Relaxed point defects in NdPdP (P63/mmc)

Each is one defect in a periodic cell, named by the atoms that it adds and removes. Nearby atoms may have rearranged, and its site needn't be the most stable one. Unless it was free, the lattice is the bulk crystal's, which may come from another functional.

One interstitial H atom (HNd6P6Pd6), relaxed in r2SCAN with the lattice free:
19
Lattice="-6.2869 -3.6298 0 6.2869 -3.6298 0 0 0 8.0497" pbc="T T T"
Nd -2.13 -3.663 0.041
Nd 2.095 -3.721 0.041
Nd 0.033 -0.033 0.041
Pd -0.001 -4.892 2.036
P -0.001 -2.473 2.013
P 4.19 -2.473 2.013
Pd -2.096 -1.262 2.037
Pd 2.095 -1.263 2.037
P -4.192 -2.473 2.214
Nd -2.135 -3.66 4.069
Nd 2.095 -3.726 4.069
Nd 0.037 -0.031 4.069
P -0.026 -4.878 5.959
P 2.095 -1.292 5.959
P -2.071 -1.248 5.959
Pd -0.001 -2.473 6.111
Pd 4.19 -2.473 6.111
Pd -4.192 -2.473 6.157
H -4.192 -2.473 7.888

One interstitial N atom (NNd24P24Pd24), relaxed in r2SCAN with the lattice free:
73
Lattice="-4.2116 -7.2947 7.9235 -8.4232 0 -7.9235 4.2116 -7.2946 -7.9235" pbc="T T T"
Nd -4.261 -7.251 -11.93
P -2.104 -8.492 -10.141
Pd -4.23 -9.721 -10.045
Pd -2.106 -6.036 -10.045
Pd -6.328 -6.054 -9.925
P -4.218 -4.861 -9.861
P -6.303 -8.48 -9.846
N -2.104 -8.492 -8.397
Nd -8.416 -14.572 -7.928
Nd -6.304 -10.916 -7.941
Nd -2.103 -10.834 -7.924
Nd -8.419 -7.275 -7.92
Nd -4.134 -7.321 -7.924
Nd -0.076 -7.319 -7.924
Nd -6.317 -3.623 -7.928
P -6.317 -13.355 -5.984
Pd -8.421 -12.132 -5.964
Pd -4.205 -12.142 -5.966
Pd -6.322 -8.491 -5.954
Pd 2.107 -8.486 -5.966
Pd -8.428 -4.847 -5.964
Pd -4.215 -4.847 -5.966
Pd 0.005 -4.839 -5.954
P -8.421 -2.414 -5.984
P -4.21 -2.412 -5.984
P -8.423 -9.707 -5.928
P -6.314 -6.072 -5.929
P 2.097 -6.056 -5.929
Pd -6.316 -1.197 -5.909
P -4.236 -9.722 -5.843
P 0.027 -9.722 -5.843
Pd -2.104 -8.492 -5.842
P -2.104 -6.031 -5.843
Nd -6.325 -10.931 -3.973
Nd -2.101 -10.908 -3.954
Nd -8.418 -7.282 -3.963
Nd -4.199 -7.286 -3.954
Nd -0.013 -7.28 -3.954
Nd -6.312 -3.685 -4.007
Nd -10.516 -3.633 -3.973
Nd -2.106 -3.617 -3.973
Pd -4.189 -2.423 -2.122
Pd -2.093 -13.348 -2.001
P 0.011 -12.136 -1.951
Pd -8.425 -9.718 -2.003
Pd -4.209 -9.718 -1.993
Pd 0.01 -9.701 -1.993
P -10.527 -8.492 -1.992
P -6.317 -8.501 -1.951
Pd -10.517 -6.058 -2.003
Pd -6.315 -6.073 -2.001
Pd -2.114 -6.056 -1.993
P -0.006 -4.838 -1.951
Pd -0.006 -2.404 -2.003
P -4.207 -12.155 -1.923
P -2.104 -8.492 -1.912
P -8.404 -4.843 -1.937
P -4.226 -4.839 -1.922
P -2.115 -1.182 -1.937
Nd -6.315 -10.937 -0.017
Nd -2.104 -10.926 0.004
Nd -8.426 -7.279 -0.005
Nd -4.212 -7.274 0.004
Nd -2.116 -3.622 -0.017
P -4.209 -9.706 1.995
Pd -6.31 -8.496 1.96
Pd -2.104 -8.492 1.974
P -6.307 -6.053 1.994
P -2.103 -6.061 1.995
Pd -4.207 -4.85 1.97
Nd -8.375 -7.244 3.917
Nd -2.111 -10.924 3.96
Nd -4.207 -7.27 3.96

One interstitial Zn atom (Nd24P24Pd24Zn), relaxed in r2SCAN with the lattice free:
73
Lattice="-4.2194 -7.3082 7.9545 -8.4388 0 -7.9545 4.2194 -7.3082 -7.9546" pbc="T T T"
Nd -4.199 -7.567 -12.03
Nd -0.035 -7.273 -11.909
Zn -4.199 -4.873 -11.117
P -6.279 -8.504 -9.986
P -2.118 -8.502 -9.972
Pd -4.201 -9.822 -9.948
Pd -6.227 -6.048 -9.894
Pd -2.167 -6.043 -9.894
P -4.199 -4.873 -8.858
Nd -6.362 -11.019 -7.963
Nd -8.391 -7.283 -7.96
Nd -0.015 -7.299 -7.96
Nd -4.194 -7.491 -7.917
Nd -6.468 -3.568 -7.917
P -6.311 -13.402 -6.101
P -8.414 -9.746 -6.101
P 2.129 -6.088 -6.101
Pd -4.199 -4.873 -6.147
Pd -4.185 -12.204 -6
P -4.148 -9.76 -5.969
P 0.021 -9.753 -6.002
Pd -6.297 -8.533 -5.986
Pd -2.058 -8.526 -5.955
Pd 2.104 -8.528 -6
Pd -8.432 -4.9 -5.955
Pd 0.02 -4.861 -5.986
P -8.456 -2.473 -5.969
Pd -6.319 -1.226 -5.986
P -6.318 -6.102 -5.867
P -2.075 -6.095 -5.867
P -4.203 -2.424 -5.867
Pd -8.418 -12.181 -5.695
Nd -6.085 -10.835 -4.076
Nd -2.057 -10.953 -3.987
Nd -8.421 -7.376 -3.955
Nd 0.08 -7.279 -3.955
Nd -4.177 -7.243 -4.005
Nd -10.534 -3.688 -3.987
Nd -6.262 -3.707 -4.005
Nd -2.157 -3.669 -4.005
Pd -2.115 -13.376 -2.002
P -4.234 -12.168 -2.032
P 0.021 -12.182 -1.996
Pd -4.132 -9.709 -1.994
Pd 0.054 -9.735 -2.002
P -10.522 -8.565 -2.031
P -6.315 -8.566 -2.018
P -2.051 -8.505 -2.015
Pd -10.535 -6.126 -2.002
Pd -6.3 -6.126 -2
Pd -2.063 -6.067 -2
P -8.418 -4.917 -2.015
P 0.057 -4.86 -2.018
Pd -4.233 -2.427 -2
Pd -0.044 -2.397 -1.994
P -2.127 -1.197 -2.015
Pd -8.421 -9.837 -1.939
P -4.199 -4.873 -1.944
Nd -0.001 -14.544 -0.008
Nd -2.014 -10.982 -0.008
Nd -6.153 -10.869 0.037
Nd -8.409 -7.345 -0.005
Nd -4.174 -7.289 -0.027
Nd -6.303 -3.686 -0.027
Nd -2.118 -3.644 -0.027
P -4.211 -9.695 1.986
Pd -6.325 -8.502 1.999
Pd -2.076 -8.504 1.955
P -6.302 -6.088 1.952
P -2.095 -6.088 1.952
Pd -4.199 -4.873 1.981
Nd -2.312 -10.834 3.879
Nd -4.223 -7.287 3.967

One interstitial O atom (Nd24OP24Pd24), relaxed in r2SCAN with the lattice free:
73
Lattice="-4.2098 -7.2916 7.9367 -8.4196 0 -7.9367 4.2098 -7.2916 -7.9367" pbc="T T T"
Nd -4.08 -7.225 -11.904
Nd -0.127 -7.226 -11.904
Pd -4.212 -9.712 -9.937
P -6.304 -8.485 -9.943
Pd -6.314 -6.077 -9.915
P -2.104 -8.557 -9.76
Pd -2.103 -6.084 -9.752
P -4.245 -4.847 -9.76
Nd -6.304 -10.815 -7.992
Nd -8.403 -7.289 -7.923
Nd -4.187 -7.278 -7.894
Nd -0.028 -7.292 -7.894
Nd -2.095 -3.683 -7.894
Nd -6.331 -3.628 -7.924
P -6.313 -13.376 -6.802
Pd -8.383 -12.176 -6.077
Pd -4.24 -12.183 -6.077
Pd -6.317 -1.185 -6.077
Pd -8.425 -4.849 -5.952
P -4.232 -9.753 -5.887
P -8.392 -9.743 -5.914
P -0.011 -9.743 -5.926
Pd -6.315 -8.491 -5.924
Pd -2.122 -8.526 -5.934
Pd 2.087 -8.528 -5.924
P -6.318 -6.067 -5.926
P 2.138 -6.093 -5.887
Pd 0.021 -4.879 -5.934
Pd -4.209 -4.847 -5.934
P -8.42 -2.409 -5.914
P -4.216 -2.407 -5.887
P -2.103 -6.084 -5.827
O -6.313 -13.376 -4.079
Nd -6.313 -11.093 -3.968
Nd -10.499 -10.96 -3.989
Nd -2.128 -10.959 -3.989
Nd -4.212 -7.302 -3.951
Nd 0.006 -7.302 -3.951
Nd -6.313 -3.625 -3.989
Nd -2.103 -3.649 -3.951
Nd -8.464 -7.273 -3.948
Nd -10.523 -3.706 -3.948
P -0.012 -12.153 -2.082
P -10.523 -8.53 -2.082
P -8.405 -4.861 -2.082
Pd -2.117 -13.388 -2
Pd -8.401 -9.736 -2
Pd -4.202 -9.733 -1.978
Pd -0.003 -9.719 -1.997
P -6.293 -8.537 -2.006
P -2.103 -8.516 -1.959
Pd -6.301 -6.086 -1.997
Pd -2.103 -6.084 -1.973
P -4.21 -4.868 -1.959
P 0.003 -4.868 -1.959
Pd -4.214 -2.443 -1.978
Pd -0.006 -2.448 -1.997
P -2.133 -1.23 -2.006
P -4.172 -12.14 -1.823
Pd -10.523 -6.084 -1.765
Nd -8.31 -7.373 -0.056
Nd -0.116 -0.065 -0.056
Nd -2.072 -10.943 0.013
Nd -4.206 -7.318 0.014
Nd -6.327 -3.682 0.013
Nd -2.12 -3.646 0.014
P -2.103 -6.084 1.937
P -4.191 -9.734 2.011
Pd -6.292 -8.525 2.013
Pd -2.083 -8.518 1.985
P -6.337 -6.1 2.022
Pd -4.222 -4.885 1.985
Nd -4.162 -7.273 3.989

One interstitial B atom (BNd24P24Pd24), relaxed in r2SCAN with the lattice free:
73
Lattice="-4.2039 -7.2771 7.9155 -8.4516 -0.0291 -7.9668 4.177 -7.2888 -7.9416" pbc="T T T"
Nd -4.249 -7.394 -12.022
Nd -0.112 -7.251 -11.882
P -4.38 -4.967 -10.399
Pd -4.242 -9.76 -9.992
Pd -6.411 -6.13 -10.024
P -6.357 -8.541 -9.942
P -2.174 -8.463 -9.941
Pd -2.263 -5.991 -9.843
B -4.023 -4.719 -8.564
Nd -6.358 -10.961 -7.989
Nd -2.162 -10.939 -7.974
Nd -4.278 -7.362 -7.968
Nd -8.456 -7.296 -7.979
Nd -6.436 -3.651 -7.963
Nd -0.085 -7.264 -7.943
Pd -4.21 -4.85 -6.313
P -6.359 -13.38 -6.036
Pd -8.466 -12.166 -6.01
Pd -4.256 -12.157 -6.006
P -8.459 -9.733 -6.033
P -4.243 -9.725 -5.957
Pd -6.354 -8.514 -6.001
Pd -2.146 -8.492 -5.989
Pd 2.061 -8.508 -5.996
P 2.087 -6.076 -6.02
Pd -8.456 -4.899 -5.986
P -8.458 -2.468 -5.977
Pd -6.336 -1.256 -6.002
P -0.041 -9.711 -5.943
P -6.341 -6.084 -5.907
Pd -0.008 -4.854 -5.948
P -2.113 -6.068 -5.791
P -4.22 -2.42 -5.782
Nd -6.34 -10.926 -4.046
Nd -2.134 -10.917 -4
Nd -8.453 -7.37 -3.979
Nd 0.006 -7.287 -3.967
Nd -4.236 -7.22 -4.022
Nd -10.542 -3.689 -4.01
Nd -6.282 -3.7 -4.016
Nd -2.188 -3.663 -3.981
Pd -4.198 -9.681 -2.058
Pd -2.166 -13.336 -2.02
P -0.027 -12.15 -2.026
P -4.282 -12.137 -2.026
Pd -0.01 -9.722 -2.009
P -10.517 -8.56 -2.043
P -6.362 -8.541 -2.026
P -2.109 -8.489 -1.985
Pd -10.543 -6.119 -2.025
Pd -6.343 -6.11 -2.016
Pd -2.129 -6.059 -2.003
P -8.441 -4.891 -1.994
P -4.246 -4.856 -1.979
P -0.023 -4.846 -1.955
Pd -4.25 -2.413 -1.991
Pd -0.031 -2.406 -2.021
Pd -8.428 -9.886 -1.912
P -2.136 -1.202 -1.95
Nd -2.094 -10.922 -0.038
Nd -6.099 -10.787 0.04
Nd -8.428 -7.353 -0.025
Nd -4.211 -7.263 -0.027
Nd -2.122 -3.632 -0.019
Pd -2.106 -8.474 1.95
P -4.205 -9.671 2.04
Pd -6.332 -8.468 1.993
P -6.325 -6.059 1.96
P -2.11 -6.059 1.993
Pd -4.218 -4.849 1.953
Nd -2.164 -10.873 3.881
Nd -4.227 -7.263 3.962
Nd -4.209 -7.274 7.894

One interstitial C atom (CNd24P24Pd24), relaxed in r2SCAN with the lattice free:
73
Lattice="-4.2123 -7.3019 7.9391 -8.4034 0.0178 -7.911 4.2305 -7.2978 -7.9267" pbc="T T T"
Nd -4.197 -7.307 -11.941
P -4.134 -4.804 -10.205
Pd -2.066 -6.068 -10.029
Pd -4.182 -9.74 -9.934
P -6.259 -8.458 -9.895
P -2.093 -8.488 -9.876
Pd -6.215 -6.008 -9.857
C -4.396 -4.957 -8.427
Nd -2.203 -3.691 -7.957
Nd -6.29 -10.922 -7.934
Nd -2.079 -10.93 -7.924
Nd -4.166 -7.323 -7.903
Nd -0.002 -7.278 -7.942
Nd -8.363 -7.244 -7.909
Nd -6.334 -3.584 -7.904
P -6.294 -13.347 -5.995
Pd -4.176 -12.146 -5.963
P -8.402 -9.704 -5.991
Pd 2.116 -8.499 -5.971
P 2.114 -6.066 -6.026
Pd -4.216 -4.856 -6.01
Pd 0.004 -4.843 -5.989
Pd -6.318 -1.174 -5.952
Pd -8.396 -12.132 -5.937
P -4.174 -9.712 -5.884
P 0.026 -9.718 -5.942
Pd -6.288 -8.494 -5.949
Pd -2.063 -8.509 -5.924
P -2.073 -6.084 -5.854
Pd -8.411 -4.841 -5.931
P -8.418 -2.414 -5.878
P -4.213 -2.389 -5.852
P -6.331 -6.08 -5.736
Nd -4.205 -14.554 -3.957
Nd -6.246 -10.892 -4.016
Nd -2.077 -10.916 -3.956
Nd -4.18 -7.237 -3.956
Nd -6.271 -3.652 -3.96
Nd -2.145 -3.654 -3.992
Nd -8.42 -7.309 -3.938
Nd 0.088 -7.24 -3.938
Pd -8.41 -9.689 -2.086
Pd -2.095 -13.353 -1.998
P 0.015 -12.142 -1.992
Pd -4.184 -9.701 -1.992
Pd 0.034 -9.698 -1.997
P -2.077 -8.488 -1.951
Pd -10.524 -6.068 -1.99
Pd -6.298 -6.072 -1.98
Pd -2.068 -6.056 -1.987
P 0.041 -4.841 -1.972
Pd -4.217 -2.413 -1.998
Pd -0.035 -2.408 -2.029
P -2.12 -1.189 -1.974
P -4.204 -12.129 -1.937
P -10.523 -8.505 -1.949
P -6.298 -8.511 -1.907
P -8.411 -4.861 -1.938
P -4.192 -4.849 -1.91
Nd 0.007 -14.581 -0.016
Nd -2.098 -10.925 -0.014
Nd -8.412 -7.293 0
Nd -4.201 -7.289 0.002
Nd -2.101 -3.629 -0.008
P -4.226 -9.716 2.005
Pd -6.316 -8.497 1.962
Pd -2.104 -8.498 1.954
P -6.312 -6.065 2.01
P -2.106 -6.072 1.994
Pd -4.208 -4.852 1.968
Nd -2.154 -10.934 3.901
Nd -4.226 -7.291 3.955
Nd -2.111 -3.647 3.958
